Relaxed structures: Pm-3m Ti3AlN(110) on R3m BaTiO3(11-20)

1 cell of Ti3AlN(110) on 1 of BaTiO3(11-20), with [001] along [1-10-1]; the film is strained by −2.4% and −2.7% in the plane and +2.7% along its normal. The learned potential PET-MAD placed the film on the substrate, for up to three pairs of terminations. DFT then relaxed up to 6 Å on each side of the interface, with the rest of the substrate held and the rest of the film rigid, and the same atoms of each slab alone.

The interface (4 Al, 7 Ba, 4 N, 21 O and 19 Ti atoms), relaxed in r2SCAN+rVV10:
55
Lattice="4.0016 0 0 0.0153 5.6645 0 0 0 44.8" pbc="T T F"
O 1.975 4.232 6.672
Ba 3.998 5.642 7.704
O 3.96 2.667 7.847
Ti 2.004 3.031 7.927
O 1.957 1.244 9.188
O 1.97 4.158 9.339
Ti 2.058 0.079 10.646
O 3.941 5.612 10.649
Ba 4.006 2.823 10.702
O 1.961 1.338 12.067
O 1.969 4.17 12.102
O 3.941 2.771 13.498
Ti 2.047 2.886 13.498
Ba 4.014 5.661 13.498
O 1.961 1.338 14.929
O 1.969 4.17 14.894
Ti 2.039 0.054 16.325
Ba 4.007 2.829 16.325
O 3.949 5.604 16.325
O 1.961 1.338 17.721
O 1.969 4.17 17.756
O 3.941 2.771 19.152
Ti 2.047 2.886 19.152
Ba 4.014 5.661 19.152
O 1.975 1.38 20.643
O 1.988 4.213 20.586
Ba 3.993 2.797 21.919
Ti 1.995 5.649 21.943
O 3.994 5.621 22.044
O 1.992 4.194 23.425
O 1.984 1.29 23.532
Ti 1.989 2.813 24.649
O 3.99 2.75 24.83
Ba 3.997 5.644 24.865
O 1.991 3.952 26.238
Ti 3.99 2.979 26.856
Ti 1.993 4.43 28.145
N 3.993 4.541 28.066
Al 1.987 1.624 28.204
Ti 3.985 0.262 29.506
Ti 3.992 3.096 29.696
Ti 1.987 1.621 31.131
N 3.988 1.558 31.087
Al 1.994 4.438 31.094
Ti 3.984 0.135 32.587
Ti 3.989 2.967 32.596
Ti 1.989 4.428 34.032
Al 1.984 1.612 34.071
N 3.991 4.396 34.079
Ti 3.982 0.283 35.464
Ti 3.99 3.113 35.697
Al 1.994 4.553 36.855
Ti 1.981 1.697 37.028
N 3.981 1.642 37.145
Ti 3.981 0.04 38.16

The strained slab of Pm-3m Ti3AlN(110) alone (4 Al, 4 N and 12 Ti atoms), relaxed in r2SCAN+rVV10:
20
Lattice="4.0016 0 0 0.0153 5.6645 0 0 0 25.6" pbc="T T F"
Ti 3.998 2.912 7.189
N 4.002 4.494 8.219
Ti 2.001 4.541 8.367
Al 1.994 1.735 8.472
Ti 3.991 0.275 9.676
Ti 3.998 3.124 9.917
Ti 1.993 1.576 11.336
N 3.994 1.556 11.285
Al 2 4.436 11.273
Ti 3.991 0.113 12.795
Ti 3.996 2.945 12.804
Ti 1.997 4.407 14.24
Al 1.991 1.59 14.279
N 3.998 4.373 14.286
Ti 3.989 0.261 15.672
Ti 3.998 3.091 15.905
Al 2.001 4.531 17.063
Ti 1.988 1.675 17.236
N 3.988 1.62 17.352
Ti 3.989 0.018 18.368

The interface (4 Al, 7 Ba, 4 N, 21 O and 19 Ti atoms), relaxed in r2SCAN+rVV10:
55
Lattice="4.0016 0 0 0.0153 5.6645 0 0 0 44.8" pbc="T T F"
O 1.975 4.232 6.758
Ba 3.998 5.642 7.79
O 3.96 2.667 7.933
Ti 2.004 3.031 8.013
O 1.957 1.244 9.274
O 1.97 4.158 9.425
Ti 2.058 0.079 10.732
O 3.941 5.612 10.735
Ba 4.006 2.823 10.788
O 1.961 1.338 12.153
O 1.969 4.17 12.188
O 3.941 2.771 13.584
Ti 2.047 2.886 13.584
Ba 4.014 5.661 13.584
O 1.961 1.338 15.015
O 1.969 4.17 14.98
Ti 2.039 0.054 16.411
Ba 4.007 2.829 16.411
O 3.949 5.604 16.411
O 1.961 1.338 17.806
O 1.969 4.17 17.842
O 3.941 2.771 19.238
Ti 2.047 2.886 19.238
Ba 4.014 5.661 19.238
O 1.98 1.377 20.712
O 1.991 4.218 20.656
Ba 3.99 2.799 22.029
Ti 2.022 5.651 22.028
O 3.999 5.625 22.096
O 2.017 4.2 23.498
O 1.994 1.389 23.574
Ti 1.888 2.825 24.837
Ba 0.089 5.615 24.832
O 4.001 2.684 25.233
O 2.195 4.276 26.257
Ti 3.209 2.647 27.146
Ti 2.538 5.499 27.679
N 2.673 1.531 28.838
Ti 0.684 1.481 29.041
Al 0.573 4.353 29.056
Ti 2.632 3.005 30.334
Ti 2.595 0.212 30.532
Al 0.603 1.524 31.912
N 2.598 4.304 31.904
Ti 0.601 4.358 31.945
Ti 2.593 0.031 33.416
Ti 2.6 2.861 33.413
Ti 0.59 1.443 34.834
N 2.593 1.448 34.914
Al 0.601 4.277 34.902
Ti 2.593 0.057 36.445
Ti 2.597 2.833 36.452
Al 0.593 1.445 37.685
N 2.604 4.28 37.819
Ti 0.601 4.276 38.063

The strained slab of Pm-3m Ti3AlN(110) alone (4 Al, 4 N and 12 Ti atoms), relaxed in r2SCAN+rVV10:
20
Lattice="4.0016 0 0 0.0153 5.6645 0 0 0 24" pbc="T T F"
Ti 2.648 0.144 6.682
Ti 2.661 2.861 6.681
N 2.655 1.503 8.129
Al 0.662 4.334 8.057
Ti 0.654 1.502 8.264
Ti 2.652 0.09 9.64
Ti 2.66 2.912 9.642
Al 0.655 1.501 11.122
Ti 0.662 4.332 11.118
N 2.663 4.334 11.125
Ti 2.653 0.085 12.629
Ti 2.661 2.915 12.626
Ti 0.651 1.496 14.047
N 2.653 1.502 14.127
Al 0.662 4.331 14.115
Ti 2.654 0.111 15.658
Ti 2.658 2.887 15.665
Al 0.654 1.498 16.898
N 2.664 4.334 17.032
Ti 0.661 4.33 17.276

The interface (4 Al, 7 Ba, 4 N, 21 O and 19 Ti atoms), relaxed in r2SCAN+rVV10:
55
Lattice="4.0016 0 0 0.0153 5.6645 0 0 0 46.08" pbc="T T F"
O 1.975 4.232 7.089
Ba 3.998 5.642 8.121
O 3.96 2.667 8.265
Ti 2.004 3.031 8.345
O 1.957 1.244 9.605
O 1.97 4.158 9.756
Ti 2.058 0.079 11.063
Ba 4.006 2.823 11.119
O 3.941 5.612 11.067
O 1.961 1.338 12.484
O 1.969 4.17 12.519
O 3.941 2.771 13.915
Ti 2.047 2.886 13.915
Ba 4.014 5.661 13.915
O 1.961 1.338 15.346
O 1.969 4.17 15.311
Ti 2.039 0.054 16.742
Ba 4.007 2.829 16.742
O 3.949 5.604 16.742
O 1.961 1.338 18.138
O 1.969 4.17 18.173
O 3.941 2.771 19.569
Ti 2.047 2.886 19.569
Ba 4.014 5.661 19.569
O 1.969 4.205 20.985
O 1.966 1.358 21.071
Ba 0.009 2.772 22.352
Ti 2.06 5.65 22.386
O 3.937 5.588 22.46
O 1.966 4.094 23.771
O 1.924 1.221 23.967
Ti 2.065 2.822 25.048
O 3.909 2.66 25.195
Ba 3.984 5.58 25.433
O 1.93 4.114 26.467
Ti 1.938 3.923 28.271
Al 1.933 1.119 28.718
N 3.938 3.943 28.712
Ti 3.937 2.484 30.016
Ti 3.946 5.391 30.02
Ti 1.934 1.118 31.584
N 3.935 1.107 31.568
Al 1.941 3.946 31.602
Ti 3.94 2.544 33.062
Ti 3.946 5.354 33.069
Al 1.935 1.112 34.568
Ti 1.94 3.944 34.582
N 3.941 3.947 34.581
Ti 3.939 2.536 36.065
Ti 3.945 5.362 36.064
Ti 1.928 1.112 37.525
N 3.929 1.119 37.53
Al 1.939 3.946 37.608
Ti 3.934 2.485 39.001
Ti 3.944 5.411 38.996

The strained slab of Pm-3m Ti3AlN(110) alone (4 Al, 4 N and 12 Ti atoms), relaxed in r2SCAN+rVV10:
20
Lattice="4.0016 0 0 0.0153 5.6645 0 0 0 24" pbc="T T F"
Ti 1.947 3.922 6.705
N 3.948 3.922 6.915
Al 1.94 1.09 7.052
Ti 3.943 2.486 8.313
Ti 3.953 5.359 8.31
N 3.94 1.089 9.841
Al 1.947 3.92 9.822
Ti 1.94 1.088 9.917
Ti 3.952 5.329 11.349
Ti 3.945 2.506 11.355
Al 1.941 1.089 12.842
Ti 1.946 3.92 12.857
N 3.947 3.924 12.855
Ti 3.946 2.513 14.339
Ti 3.951 5.339 14.339
Ti 1.934 1.088 15.799
N 3.935 1.095 15.804
Al 1.945 3.923 15.882
Ti 3.94 2.461 17.275
Ti 3.95 5.388 17.27
